Relaxed structures: amorphous SiO2/HfO2 with an oxide layer of 75% Dy and 25% Ho

Each slab has the added oxide between SiO2 below and HfO2 above. Learned potentials melted, quenched and relaxed it. DFT then relaxed only its middle, for up to 12 steps.

A slab (Dy6Hf24Ho2O108Si24), relaxed in r2SCAN:
164
Lattice="10.5 0 0 0 10.5 0 0 0 29" pbc="T T F"
O 6.974 1.133 5.338
O 4.211 0.313 5.519
O 9.504 0.503 5.528
O 8.792 3.213 5.528
O 1.548 0.157 5.562
Si 8.408 1.641 5.927
O 10.424 8.464 6.056
Si 5.689 0.572 6.189
Si 2.854 0.858 6.234
O 9.564 5.928 6.176
Si 0.152 10.073 6.221
O 3.076 2.492 6.309
Si 8.686 4.574 6.473
O 7.142 5.053 6.455
O 6.045 9.573 6.683
Si 9.586 7.378 6.953
O 4.683 4.481 7.072
O 8.088 7.968 7.052
O 5.433 1.809 7.225
Si 4.251 2.934 7.371
Si 5.97 5.375 7.518
O 8.391 1.663 7.561
O 5.741 6.997 7.597
Si 6.633 8.383 7.596
O 2.651 0.529 7.845
O 0.504 2.255 7.899
O 0.215 10.229 7.857
O 9.149 4.119 7.967
Si 9.465 2.589 8.363
Si 1.196 0.878 8.478
O 10.138 7.206 8.486
O 3.826 2.789 8.911
O 6.43 4.784 8.954
O 6.766 9.087 9.038
O 1.742 4.274 9.779
O 1.719 1.581 9.924
Si 2.666 2.978 9.949
O 9.178 2.569 9.992
Si 10.186 7.334 10.073
Si 6.049 5.466 10.391
O 7.282 6.545 10.388
O 1.161 7.873 10.374
Si 7.339 8.185 10.371
O 8.959 8.353 10.525
O 4.794 6.507 10.569
O 10.213 5.825 10.717
Si 0.991 4.897 11.123
O 3.482 8.671 11.313
O 3.368 2.903 11.435
O 5.712 4.231 11.415
O 6.23 8.59 11.522
O 1.224 10.085 11.535
Si 9.25 3.065 11.567
Si 4.769 7.761 11.641
Si 1.863 8.637 11.621
O 0.343 3.481 11.778
O 2.068 5.513 12.061
O 8.375 4.309 12.157
Dy 1.759 1.397 12.263
Si 4.692 3.417 12.41
O 8.982 1.775 12.495
O 5.253 1.969 12.941
O 1.554 7.936 13.044
O 8.232 6.962 13.091
O 4.778 7.26 13.169
Si 8.379 5.387 13.431
O 4.151 4.253 13.644
O 3.196 0.45 13.693
Si 9.398 1.08 13.925
O 0.545 1.173 13.932
Dy 2.814 6.194 13.923
O 8.831 10.061 14.033
Si 4.794 0.84 14.072
Dy 6.656 8.097 14.218
O 5.722 10.058 14.206
O 9.757 5.296 14.26
O 7.146 5.003 14.449
Dy 10.33 7.636 14.445
O 1.767 4.5 14.914
O 9.053 1.861 15.318
Hf 2.009 0.3 15.443
O 4.489 1.526 15.521
O 0.582 9.535 15.471
Ho 10.472 3.803 15.721
O 1.575 7.028 15.657
Dy 3.433 3.572 15.767
O 5.575 6.659 15.811
O 8.485 7.874 15.805
Si 6.41 5.214 15.89
O 1.572 2.118 16.107
Ho 9.041 9.946 16.21
O 5.487 3.991 16.297
O 7.38 5.465 17.195
O 2.759 0.15 17.353
O 10.353 5.636 17.415
O 7.372 0.289 17.537
O 3.368 5.568 17.451
Dy 5.401 1.784 17.61
Hf 1.635 6.917 17.65
O 3.387 8.155 17.694
O 10.348 8.254 17.733
O 10.328 0.479 17.787
O 3.358 2.838 17.904
O 7.207 2.91 17.89
O 10.364 3.03 17.879
Hf 5.015 7.032 17.884
Hf 8.675 7.015 17.869
O 6.824 8.06 17.886
Hf 1.593 1.738 18.201
Hf 8.729 1.716 18.371
O 5.104 0.181 19.052
Hf 3.458 4.373 19.234
O 5.27 5.564 19.208
Hf 3.334 9.591 19.19
Hf 6.955 4.352 19.261
Hf 10.421 4.527 19.293
O 1.667 5.569 19.304
Hf 6.871 9.585 19.254
Hf 10.445 9.559 19.336
O 8.64 5.604 19.405
O 1.665 0.315 19.638
O 1.634 8.267 19.632
O 8.672 8.272 19.647
O 8.629 0.297 19.747
O 5.22 3.1 19.695
O 5.061 8.254 19.702
O 1.64 3.093 19.76
O 8.721 3.104 19.838
O 3.403 4.202 21.389
O 6.914 4.2 21.392
O 10.411 4.202 21.392
O 3.406 9.449 21.384
O 6.915 9.449 21.386
O 10.409 9.45 21.385
O 3.405 1.673 21.584
O 6.911 1.672 21.581
O 10.407 1.673 21.586
O 3.409 6.921 21.584
O 6.907 6.92 21.58
O 10.406 6.921 21.584
Hf 1.656 2.788 21.875
Hf 5.158 2.786 21.868
Hf 8.659 2.79 21.873
Hf 1.656 8.036 21.866
Hf 5.159 8.036 21.869
Hf 8.658 8.038 21.867
Hf 3.406 0.197 22.971
Hf 6.909 0.201 22.971
Hf 10.407 0.198 22.972
Hf 3.406 5.45 22.976
Hf 6.907 5.452 22.975
Hf 10.407 5.451 22.978
O 5.154 4.155 23.339
O 1.66 9.401 23.341
O 5.159 9.404 23.339
O 8.661 9.404 23.342
O 1.656 1.344 23.401
O 5.158 1.345 23.393
O 8.657 1.347 23.4
O 1.659 4.154 23.352
O 8.662 4.155 23.35
O 1.656 6.597 23.399
O 5.159 6.598 23.401
O 8.653 6.599 23.398

A slab (Dy6Hf24Ho2O108Si24), relaxed in r2SCAN:
164
Lattice="10.5 0 0 0 10.5 0 0 0 29" pbc="T T F"
O 3.003 5.303 5.051
O 2.218 7.992 5.085
O 0.328 6.162 5.284
O 0.389 10.054 5.321
O 3.007 0.001 5.614
O 3.948 2.685 5.605
Si 1.937 6.441 5.589
O 8.006 0.011 5.742
O 5.602 4.932 5.831
O 9.13 8.247 5.81
Si 1.809 9.397 5.847
Si 4.059 4.326 5.897
O 8.254 5.712 6.049
Si 9.46 9.825 6.105
Si 9.542 6.713 6.162
Si 3.913 1.186 6.324
O 5.473 0.71 6.48
Si 6.841 5.403 6.829
Si 6.946 0.243 6.986
O 2.064 6.485 7.214
O 3.537 4.511 7.378
O 1.465 8.93 7.409
O 9.767 10.467 7.595
O 6.519 6.773 7.652
O 10.076 6.903 7.689
O 3.166 1.264 7.769
O 7.665 1.368 7.937
O 7.048 4.171 7.884
O 6.835 9.361 7.856
Si 1.074 7.456 8.05
Si 3.288 3.025 8.334
Si 9.141 1.09 8.611
Si 6.793 7.977 8.711
O 10.055 2.446 8.847
O 4.783 2.961 9.002
O 1.955 3.389 9.204
Si 6.017 4.022 9.205
O 10.21 5.019 9.549
O 8.275 7.405 9.492
O 0.732 7.445 9.636
Si 0.361 3.55 9.68
O 5.258 5.39 9.679
O 5.591 7.999 9.776
Si 9.761 6.64 10.025
O 9.153 0.604 10.161
O 6.93 3.522 10.471
Si 5.15 6.693 10.644
O 1.077 0.38 11.24
Si 10.231 1.231 11.226
O 0.088 2.845 11.163
O 3.743 6.938 11.396
O 9.83 6.465 11.615
O 3.156 9.425 11.628
O 6.221 6.513 11.813
O 3.227 1.649 11.939
Si 6.58 3.482 12.043
Si 2.42 0.256 12.164
O 4.995 3.608 12.331
Si 3.348 8.073 12.532
O 9.518 0.961 12.658
O 2.365 4.144 12.678
O 7.06 2.106 12.76
Si 3.482 3.013 12.808
O 7.328 4.613 12.995
Dy 0.872 5.723 12.987
Si 6.595 6.097 13.3
Si 8.06 1.022 13.414
O 2.015 7.558 13.354
O 7.359 10.073 13.361
O 2.044 10.487 13.73
O 4.333 8.439 13.761
O 7.272 7.425 13.94
O 3.813 2.545 14.325
O 5.535 5.672 14.44
Si 7.792 8.911 14.421
O 9.386 8.755 14.507
Dy 0.127 0.128 14.757
O 8.624 1.388 14.861
O 10.404 5.314 14.904
Dy 5.734 3.575 15.008
Hf 2.924 8.78 15.297
O 0.85 1.968 15.621
Dy 9.611 3.304 15.638
O 7.201 9.178 15.905
O 7.516 3.627 16.108
Dy 9.743 7.137 16.098
Dy 5.862 7.289 16.086
Ho 2.898 1.898 16.24
O 0.989 9.196 16.171
O 3.689 7.368 16.266
O 3.825 10.256 16.28
O 7.821 6.427 16.481
O 4.509 3.497 16.728
O 9.682 3.355 17.867
Ho 7.758 4.775 17.93
O 9.393 8.548 17.928
O 9.348 0.554 18.029
O 2.239 3.288 18.04
O 5.667 5.78 18.011
O 5.83 8.518 18.013
O 5.919 0.577 18.124
O 2.33 0.687 18.105
O 9.787 5.939 18.07
O 2.304 5.819 18.203
Hf 7.61 9.749 18.227
Hf 3.967 4.61 18.3
O 2.409 8.692 18.272
Hf 0.644 9.732 18.336
Hf 4.147 9.78 18.36
Hf 0.692 4.529 18.643
O 7.512 2.989 19.364
Hf 9.331 1.924 19.514
O 4.287 3.047 19.562
Hf 5.876 7.126 19.622
Hf 9.36 7.218 19.64
Hf 5.937 1.817 19.683
Hf 2.346 1.92 19.666
Hf 2.416 7.242 19.678
O 7.621 8.374 19.733
O 0.574 8.331 19.842
O 4.207 8.306 19.892
O 0.631 0.54 20.023
O 0.585 3.056 20.011
O 7.668 5.859 20.011
O 4.083 0.53 20.067
O 7.675 0.51 20.056
O 4.125 5.781 20.097
O 0.639 5.819 20.188
O 2.383 6.934 21.748
O 5.887 6.937 21.747
O 9.39 6.934 21.745
O 2.383 1.686 21.764
O 5.88 1.687 21.761
O 9.381 1.688 21.761
O 2.386 4.404 21.947
O 5.885 4.408 21.939
O 9.385 4.407 21.945
O 9.386 9.661 21.949
O 2.385 9.659 21.952
O 5.883 9.661 21.955
Hf 0.635 0.275 22.243
Hf 4.134 0.276 22.247
Hf 7.635 0.276 22.244
Hf 0.636 5.522 22.227
Hf 4.135 5.523 22.226
Hf 7.635 5.525 22.226
Hf 2.385 2.939 23.346
Hf 5.884 2.943 23.341
Hf 9.383 2.941 23.343
Hf 2.384 8.183 23.335
Hf 5.885 8.185 23.337
Hf 9.387 8.184 23.333
O 0.63 1.641 23.718
O 4.136 1.644 23.721
O 7.632 1.646 23.717
O 0.634 6.886 23.703
O 4.138 6.891 23.699
O 7.637 6.892 23.699
O 0.635 4.084 23.761
O 4.136 4.089 23.761
O 7.632 4.09 23.759
O 0.635 9.328 23.765
O 4.131 9.332 23.77
O 7.638 9.332 23.765

A slab (Dy6Hf24Ho2O108Si24), relaxed in r2SCAN:
164
Lattice="10.5 0 0 0 10.5 0 0 0 29" pbc="T T F"
O 7.656 1.917 5.334
O 2.867 2.865 5.299
O 5.545 3.432 5.265
O 0.218 3.483 5.26
O 0.972 0.906 5.397
O 0.403 8.743 5.454
O 8.999 10.304 5.453
O 10.279 6.094 5.571
O 8.203 4.44 5.67
Si 1.363 2.436 5.787
Si 7.058 3.302 5.882
Si 9.795 4.607 6.021
O 2.228 7.192 5.983
Si 0.024 10.211 5.975
Si 4.264 2.882 6.145
Si 7.805 0.562 6.199
Si 0.621 7.326 6.194
O 6.435 10.212 6.194
O 4.045 9.175 6.444
O 4.459 1.349 6.673
Si 3.308 7.849 6.992
Si 5.028 10.358 6.977
O 4.31 6.599 7.282
O 1.403 2.57 7.409
O 4.238 3.925 7.402
O 6.815 3.069 7.453
O 10.083 4.404 7.632
O 0.079 10.281 7.613
O 8.265 0.832 7.744
O 2.075 5.135 7.814
O 0.199 7.421 7.778
Si 3.682 5.298 8.036
Si 1.043 3.939 8.209
O 2.537 8.238 8.381
O 5.268 10.115 8.556
Si 9.358 0.05 8.665
Si 1.112 7.804 9.05
Si 6.921 3.112 9.087
O 3.563 1.816 9.545
O 8.718 9.34 9.536
O 10.008 1.126 9.638
O 6.085 1.857 9.64
O 6.368 4.553 9.553
O 4.042 5.553 9.601
Si 4.884 0.8 9.693
O 1.373 3.432 9.724
O 8.309 2.975 9.919
O 1.151 6.482 10.021
O 0.559 8.934 10.093
Si 2.432 2.451 10.515
Si 5.459 5.521 10.459
O 6.255 6.975 10.621
Si 9.446 8.892 10.967
O 4.697 0.017 11.06
Si 0.075 1.027 11.099
O 1.687 1.038 11.095
Si 8.599 3.03 11.525
Si 0.874 6.768 11.606
O 9.889 7.486 11.731
O 10.18 2.418 11.849
O 7.842 8.886 11.812
O 2.732 3.202 11.906
O 5.053 5.102 11.931
O 9.886 10.261 11.891
O 8.574 4.559 11.952
Si 6.692 7.723 11.985
Ho 3.347 9.404 12.121
O 2.252 7.472 12.166
O 7.794 1.938 12.428
O 0.741 5.455 12.539
Dy 3.144 5.28 12.832
O 5.359 8.373 12.785
O 7.215 6.777 13.243
O 2.393 0.212 13.525
Dy 8.047 0.155 13.482
Hf 9.322 5.415 13.601
Dy 1.373 2.455 13.655
O 10.17 3.723 14.433
O 2.611 3.985 14.515
O 7.703 4.342 14.565
Hf 5.802 7.356 14.588
O 9.836 0.954 14.69
O 4.137 6.276 14.694
O 9.824 6.979 14.682
Si 2.707 0.092 15.126
O 4.299 0.044 15.278
O 7.263 1.225 15.312
Hf 8.751 2.675 15.439
O 6.653 8.938 15.53
O 1.93 1.446 15.696
O 1.711 9.463 15.802
O 5.38 3.997 15.927
Si 6.831 4.651 15.91
Hf 3.512 4.695 16.119
O 6.75 6.271 16.062
Dy 0.578 7.507 16.306
Hf 0.286 0.493 16.51
Hf 5.921 0.192 16.581
O 2.033 5.973 16.778
O 7.81 3.851 16.93
O 9.71 2.123 17.155
Ho 7.847 7.924 17.223
O 9.728 9.333 17.177
O 9.408 6.445 17.388
O 3.123 3.231 17.658
O 4.354 5.884 17.733
O 4.511 9.752 17.768
O 6 1.716 17.984
O 7.072 9.776 18.17
O 0.835 0.517 18.533
Hf 2.518 6.207 18.738
Dy 7.97 2.74 18.808
O 1.032 7.529 18.781
Hf 4.609 2.763 18.941
O 6.483 7.416 18.872
Dy 1.517 2.579 19.229
O 1.087 4.807 19.157
Hf 9.985 6.09 19.213
O 6.213 4.055 19.259
Hf 5.438 9.139 19.256
Hf 9.902 9.777 19.257
Hf 5.437 5.842 19.375
O 8.822 0.851 19.739
O 3.415 1.372 19.731
O 8.874 4.495 19.748
O 3.901 7.676 19.71
O 9.007 7.959 19.709
O 3.667 4.587 19.804
O 4.951 2.699 21.354
O 10.202 2.7 21.356
O 4.954 6.201 21.357
O 10.204 6.2 21.357
O 4.953 9.699 21.357
O 10.203 9.699 21.356
O 7.675 2.697 21.55
O 2.424 2.698 21.551
O 2.424 6.196 21.551
O 7.675 6.196 21.552
O 2.425 9.695 21.552
O 7.674 9.697 21.552
Hf 3.538 0.947 21.839
Hf 8.788 0.947 21.839
Hf 3.538 4.446 21.839
Hf 8.79 4.446 21.84
Hf 3.539 7.946 21.841
Hf 8.789 7.948 21.84
Hf 0.953 2.695 22.94
Hf 6.202 2.695 22.94
Hf 0.953 6.195 22.942
Hf 6.203 6.195 22.941
Hf 0.953 9.694 22.941
Hf 6.203 9.695 22.94
O 10.157 0.949 23.313
O 4.906 0.95 23.312
O 4.907 4.449 23.312
O 10.156 4.449 23.314
O 4.906 7.949 23.315
O 10.156 7.95 23.316
O 2.098 0.945 23.362
O 7.348 0.945 23.362
O 2.099 4.445 23.365
O 7.349 4.445 23.364
O 2.097 7.943 23.364
O 7.347 7.944 23.364

A slab (Dy6Hf24Ho2O108Si24), relaxed in r2SCAN:
164
Lattice="10.5 0 0 0 10.5 0 0 0 29" pbc="T T F"
O 1.528 5.65 5.165
O 10.086 7.745 5.264
O 4.692 8.739 5.306
O 2.846 0.21 5.414
O 0.362 1.265 5.44
O 2.357 2.89 5.366
O 7.409 8.107 5.353
O 3.949 4.829 5.79
Si 0.961 7.053 5.846
O 2.122 8.178 5.785
O 8.904 10.155 5.834
Si 1.901 1.433 5.928
Si 2.369 4.428 5.92
Si 8.849 8.543 5.986
Si 3.306 9.261 6.012
O 8.444 2.309 6.066
O 6.804 4.389 6.078
Si 5.981 8.136 6.116
Si 9.491 1.085 6.286
Si 5.364 5.053 6.56
O 5.612 6.641 6.599
Si 8.04 3.655 6.889
O 9.398 4.539 7.141
O 1.598 4.3 7.375
O 0.579 6.617 7.364
O 6.166 9.104 7.424
O 1.927 1.31 7.561
O 8.875 8.168 7.56
O 3.611 9.394 7.612
O 9.86 1.13 7.873
Si 0.256 5.11 7.879
O 5.057 4.369 7.99
O 7.438 3.297 8.366
Si 4.966 9.235 8.503
Si 0.757 1.27 8.677
Si 6.115 3.899 9.117
Si 8.903 8.285 9.158
O 1.047 10.38 9.397
O 5.599 10.405 9.445
O 0.295 5.194 9.485
O 4.494 8.054 9.527
O 8.209 9.696 9.539
O 7.973 7.14 9.806
O 10.365 8.172 9.817
O 0.739 2.35 9.87
O 6.258 5.264 9.958
O 5.617 2.802 10.179
O 2.634 6.341 10.317
Si 6.92 10.15 10.363
Si 0.733 9.34 10.571
Si 3.368 7.736 10.673
Si 1.276 5.554 10.763
Si 7.413 6.012 10.78
O 2.216 8.811 10.96
O 7.376 1.007 11.136
Si 1.18 2.651 11.411
O 1.834 4.126 11.353
O 8.414 4.969 11.37
Si 6.177 2.056 11.509
O 6.535 9.08 11.495
O 10.413 9.968 11.786
O 4.925 1.145 11.994
O 2.332 1.674 12.014
O 0.477 6.182 11.995
O 6.569 6.609 12.113
O 4.233 7.701 12.062
O 10.393 2.664 12.429
Si 5.774 8.037 12.433
O 6.79 3.02 12.616
Si 3.677 1.619 12.915
Dy 9.715 4.791 12.982
Dy 9.457 0.655 13.193
Ho 5.88 4.692 13.412
O 4.178 3.06 13.595
O 5.933 8.396 13.975
O 3.591 0.67 14.226
O 7.815 5.366 14.264
O 8.081 9.976 14.428
O 0.324 10.458 14.779
O 10.023 7.852 15.03
O 2.187 8.558 15.02
Dy 7.904 7.75 15.098
O 2.131 2.799 15.275
O 10.061 4.494 15.29
O 4.571 6.619 15.265
Si 0.673 8.92 15.349
O 8.513 2.135 15.413
Dy 4.177 9.097 15.35
O 5.967 3.84 15.505
Hf 4.2 2.291 15.593
O 5.651 0.865 15.879
Hf 8.109 4.055 15.875
Hf 7.528 0.468 16.044
Hf 1.319 4.396 16.137
Dy 1.107 1.193 16.444
Hf 5.211 5.498 16.599
O 7.205 6.006 16.847
O 7.549 8.989 16.864
O 3.219 1.016 16.952
O 3.845 3.865 17.005
O 0.681 9.349 16.995
O 1.441 5.967 17.246
O 0.726 3.249 17.589
O 4.351 9.189 17.605
O 8.04 3.87 17.873
O 7.841 0.726 18.09
O 4.392 5.898 18.371
O 0.607 0.941 18.616
Hf 4.155 0.512 18.683
O 5.343 2.203 18.694
O 9.445 6.992 18.692
Hf 7.624 9.234 18.838
Hf 7.839 5.821 18.885
Hf 4.18 3.906 19.044
Hf 0.821 9.401 18.951
Hf 0.739 6.07 19.052
O 6.649 7.452 19.14
Ho 7.361 2.42 19.33
O 1.865 7.672 19.287
Dy 4.282 7.833 19.297
O 2.907 2.232 19.375
Hf 1.026 2.657 19.485
O 6.157 4.487 19.712
O 2.26 4.616 19.696
O 9.733 4.558 19.74
O 9.46 9.585 19.711
O 2.684 10.009 19.699
O 5.88 9.994 19.666
O 0.776 0.909 21.322
O 4.277 0.908 21.324
O 7.779 0.91 21.323
O 0.779 6.157 21.322
O 4.278 6.158 21.319
O 7.778 6.16 21.321
O 0.782 3.632 21.518
O 4.28 3.631 21.519
O 7.78 3.633 21.517
O 0.784 8.883 21.52
O 4.28 8.881 21.519
O 7.78 8.883 21.518
Hf 2.531 4.746 21.806
Hf 6.03 4.747 21.805
Hf 9.531 4.747 21.804
Hf 2.533 9.996 21.809
Hf 6.03 9.997 21.808
Hf 9.532 9.996 21.806
Hf 0.781 2.16 22.907
Hf 4.28 2.161 22.908
Hf 7.781 2.161 22.907
Hf 0.781 7.41 22.906
Hf 4.28 7.409 22.906
Hf 7.779 7.411 22.906
O 2.528 0.868 23.279
O 6.03 0.868 23.279
O 9.531 0.864 23.279
O 2.531 3.309 23.336
O 6.031 3.308 23.333
O 9.531 3.306 23.329
O 2.532 6.118 23.276
O 6.029 6.117 23.276
O 9.529 6.115 23.276
O 2.531 8.558 23.338
O 6.03 8.558 23.334
O 9.531 8.555 23.329

A slab (Dy6Hf24Ho2O108Si24), relaxed in r2SCAN:
164
Lattice="10.5 0 0 0 10.5 0 0 0 29" pbc="T T F"
O 2.196 9.582 5.08
O 3.457 1.497 5.219
O 4.907 9.695 5.239
O 2.229 6.995 5.365
O 3.56 4.339 5.462
O 10.252 8.343 5.595
Si 3.481 10.419 5.65
Si 1.383 8.343 5.799
O 7.583 8.795 5.85
Si 3.714 2.834 6.149
Si 2.72 5.62 6.129
Si 6.082 9.27 6.315
O 9.355 0.16 6.435
O 10.402 2.577 6.36
O 1.267 4.969 6.449
Si 9.071 9.065 6.506
O 5.261 2.635 6.669
O 6.335 0.138 7.13
Si 0.986 3.529 7.124
Si 9.438 1.567 7.216
O 2.467 2.821 7.246
O 5.471 8.047 7.179
O 3.37 10.364 7.291
O 7.912 2.169 7.369
O 3.667 6.087 7.375
O 1.453 8.596 7.405
Si 6.341 1.71 7.486
O 9.073 8.654 8.095
Si 4.519 7.212 8.188
Si 2.511 9.425 8.309
O 0.241 3.894 8.497
O 10.253 1.353 8.61
O 9.43 6.233 8.835
O 3.45 8.221 8.899
O 6.092 1.922 9.07
O 5.257 6.411 9.332
Si 8.945 7.665 9.373
O 1.752 10.3 9.44
Si 10.374 5.086 9.523
Si 0.529 0.786 9.889
O 7.448 7.44 9.896
O 1.181 5.798 10.203
Si 6.117 6.905 10.591
Si 6.092 1.788 10.669
O 1.068 2.102 10.675
O 9.716 4.191 10.727
O 9.729 8.114 10.714
O 9.932 0.107 10.837
O 5.586 0.271 10.947
O 3.529 5.026 10.968
O 5.165 3.013 11.164
O 5.506 8.153 11.423
O 7.47 1.95 11.522
Si 2.059 5.431 11.53
O 6.143 5.549 11.522
Si 0.199 3.152 11.55
Si 4.865 4.48 11.701
Si 9.376 9.368 11.717
O 7.741 9.474 11.868
Si 6.129 9.583 11.917
O 1.285 4.146 12.266
O 9.787 2.383 12.597
O 2.164 6.412 12.784
Si 8.228 2.172 12.948
O 10.023 9.35 13.17
O 4.592 4.528 13.291
O 5.529 9.943 13.379
O 3.855 1.653 13.457
O 7.644 3.345 13.865
O 8.13 0.924 14.002
Si 4.478 0.373 14.207
Dy 7.247 5.49 14.302
Dy 3.836 6.555 14.307
O 5.888 7.166 14.263
Ho 0.814 5.202 14.55
O 9.321 6.001 14.724
Hf 4.106 3.174 14.838
O 0.628 3.099 14.883
Hf 9.33 10.13 14.941
O 3.544 9.922 15.12
O 5.347 1.224 15.374
O 2.953 4.716 15.376
O 8.431 8.446 15.428
O 2.091 7.096 15.512
O 5.819 3.998 15.574
O 0.573 0.524 15.663
Si 1.093 2.095 16.031
Dy 7.261 2.206 15.999
O 2.783 2.061 16.073
Dy 6.269 8.109 16.222
O 7.321 6.07 16.447
Dy 1.833 9.082 16.383
O 8.428 0.405 16.611
O 4.653 6.464 16.661
Hf 9.222 6.886 16.656
O 0.427 5.509 16.751
Hf 4.146 0.793 17.175
Hf 2.665 5.896 17.275
O 10.397 8.506 17.376
O 5.053 9.541 17.39
O 0.601 2.728 17.465
Hf 5.857 4.909 17.512
O 5.267 2.455 17.675
O 7.793 3.509 17.739
O 2.329 0.088 17.864
O 7.771 8.204 17.976
O 2.603 7.726 18.103
O 3.934 4.526 18.249
Hf 8.848 9.99 18.432
Hf 0.008 4.366 18.517
O 9.364 6.156 18.732
O 1.541 5.461 19.041
O 10.393 0.522 19.071
O 7.564 0.812 19.113
O 6.438 5.894 19.075
O 4.077 0.871 19.279
Dy 4.217 9.031 19.338
Hf 7.724 2.663 19.549
Hf 4.194 2.881 19.472
Ho 0.744 7.534 19.461
Hf 1.659 0.693 19.746
Hf 7.639 7.235 19.781
O 2.289 2.671 20.052
O 9.465 3.495 20.056
O 9.339 8.607 20.076
O 5.984 3.407 20.171
O 6.113 8.518 20.161
O 2.186 9.192 20.182
O 0.701 5.11 21.778
O 4.2 5.108 21.779
O 7.702 5.11 21.778
O 0.701 10.358 21.76
O 4.197 10.357 21.759
O 7.699 10.357 21.762
O 0.702 2.587 21.969
O 4.205 2.584 21.968
O 7.704 2.586 21.97
O 0.701 7.831 21.961
O 4.202 7.832 21.963
O 7.702 7.831 21.961
Hf 2.452 8.949 22.244
Hf 5.952 8.948 22.244
Hf 9.452 8.947 22.245
Hf 2.454 3.7 22.264
Hf 5.953 3.7 22.265
Hf 9.452 3.702 22.264
Hf 0.703 1.112 23.348
Hf 4.203 1.11 23.347
Hf 7.704 1.112 23.349
Hf 0.701 6.368 23.357
Hf 4.201 6.369 23.358
Hf 7.701 6.368 23.359
O 2.45 5.076 23.733
O 5.951 5.076 23.733
O 9.45 5.076 23.733
O 2.453 10.323 23.713
O 5.95 10.323 23.711
O 9.455 10.321 23.712
O 2.453 2.262 23.784
O 5.955 2.261 23.787
O 9.453 2.26 23.786
O 2.451 7.518 23.778
O 5.951 7.518 23.78
O 9.451 7.517 23.779

A slab (Dy6Hf24Ho2O108Si24), relaxed in r2SCAN:
164
Lattice="10.5 0 0 0 10.5 0 0 0 29" pbc="T T F"
O 2.8 1.732 5.061
O 3.78 4.45 5.155
O 2.109 9.531 5.294
O 5.702 6.305 5.41
O 2.849 6.98 5.487
Si 3.501 2.99 5.844
Si 4.111 5.93 5.806
O 8.087 7.658 5.88
Si 2.239 0.499 5.992
Si 1.842 8.138 6.136
O 0.204 7.961 6.192
O 4.866 2.257 6.334
O 8.111 5.045 6.282
Si 7.133 6.383 6.282
O 0.777 1.049 6.419
O 9.102 10.183 6.397
Si 9.228 8.556 6.649
O 8.94 2.442 6.707
Si 9.775 1.052 7.006
O 2.535 3.349 7.109
O 3.264 0.193 7.274
Si 8.142 3.76 7.308
O 4.159 5.885 7.429
O 6.579 3.515 7.585
O 2.259 8.384 7.705
Si 5.511 2.351 7.808
O 6.653 6.576 7.824
O 4.837 8.443 7.838
O 8.918 8.432 8.24
Si 3.508 9.333 8.168
Si 5.133 6.892 8.273
O 6.283 1.079 8.454
O 9.939 0.973 8.626
Si 2.794 3.078 8.678
O 8.663 4.085 8.819
O 4.367 2.756 8.877
O 1.773 1.967 9.288
O 2.515 4.472 9.495
O 0.156 5.566 9.692
Si 9.23 8.903 9.713
O 3.106 9.549 9.693
Si 0.265 1.708 9.835
O 0.354 9.054 9.819
O 5.095 6.627 9.9
Si 6.854 0.584 9.976
O 8.203 10.106 10.007
Si 9.542 4.486 10.061
O 2.19 7.108 10.122
Si 1.667 5.579 10.325
Si 1.848 8.673 10.293
O 10.211 3.089 10.501
O 7.34 1.959 10.646
O 8.887 7.614 10.607
O 5.775 10.213 10.815
O 0.207 0.744 11.126
O 8.583 5.074 11.304
Si 5.354 6.194 11.491
Si 8.363 6.672 11.746
O 5.635 4.659 11.8
O 2.06 9.199 11.806
O 1.561 5.266 11.89
O 6.775 7.022 11.986
Dy 7.141 3.145 12.296
O 4.282 6.946 12.479
Si 10.119 0.492 12.594
Dy 5.258 9.166 12.565
O 9.494 9.493 12.8
O 9.265 6.905 13.078
O 6.048 1.586 13.244
O 9.261 1.681 13.242
Si 1.898 9.521 13.339
O 0.98 0.378 13.594
Ho 2.469 5.595 13.708
Si 9.864 8.24 13.822
O 1.041 8.229 13.918
O 3.369 9.526 13.986
O 6.619 9.502 14.256
O 2.147 3.683 14.465
Hf 6.942 0.949 14.816
O 7.777 3.061 14.922
Ho 0.03 1.986 15.183
O 9.301 8.294 15.287
Dy 3.628 2.757 15.691
O 5.44 4.286 15.655
O 7.89 5.633 15.715
O 8.827 0.694 15.844
Si 7.044 4.208 15.781
O 1.99 6.402 15.785
O 5.198 7.254 15.842
Dy 7.223 8.029 15.777
O 5.289 1.109 15.9
O 1.887 1.211 15.925
Dy 3.336 8.192 15.857
O 0.081 4.448 17.43
O 6.84 9.563 17.447
O 10.449 1.866 17.516
O 7.223 4.135 17.48
O 3.312 4.385 17.497
Hf 8.862 5.584 17.63
Dy 5.201 5.796 17.603
O 3.479 9.693 17.553
O 3.595 1.797 17.747
O 3.415 7.023 17.743
O 0.181 9.827 17.665
Hf 8.878 0.565 17.849
Hf 1.785 0.682 17.849
O 7.089 1.56 17.811
Hf 1.702 5.871 17.775
Hf 5.283 0.624 17.904
O 7.455 7.005 17.99
O 10.267 6.965 18
Hf 0.051 3.225 19.139
Hf 7.033 3.048 19.23
Hf 3.537 3.259 19.2
Hf 3.514 8.417 19.228
Hf 6.848 8.512 19.191
Hf 0.196 8.562 19.19
O 1.729 2.093 19.347
O 1.768 7.323 19.409
O 5.259 7.337 19.356
O 5.292 2.034 19.453
O 8.867 2.028 19.457
O 8.799 4.679 19.52
O 8.755 9.566 19.501
O 5.29 4.535 19.555
O 1.744 4.622 19.592
O 1.835 9.865 19.638
O 5.265 9.861 19.61
O 0.03 3.459 21.292
O 3.53 3.458 21.288
O 7.03 3.457 21.29
O 0.029 8.709 21.288
O 3.531 8.707 21.289
O 7.03 8.707 21.29
O 0.03 0.735 21.486
O 3.53 0.734 21.485
O 7.031 0.735 21.486
O 0.031 5.987 21.482
O 3.53 5.985 21.486
O 7.032 5.984 21.486
Hf 1.78 4.872 21.774
Hf 5.28 4.872 21.774
Hf 8.781 4.872 21.773
Hf 1.779 10.122 21.771
Hf 5.28 10.122 21.773
Hf 8.779 10.123 21.773
Hf 0.031 2.208 22.874
Hf 3.531 2.208 22.872
Hf 7.03 2.209 22.874
Hf 0.031 7.457 22.872
Hf 3.531 7.458 22.873
Hf 7.032 7.457 22.873
O 1.783 3.502 23.246
O 5.276 3.503 23.247
O 8.777 3.504 23.248
O 1.779 8.753 23.244
O 5.28 8.752 23.246
O 8.779 8.752 23.246
O 1.78 1.062 23.296
O 5.28 1.062 23.298
O 8.781 1.063 23.298
O 1.779 6.312 23.298
O 5.281 6.312 23.298
O 8.783 6.311 23.298
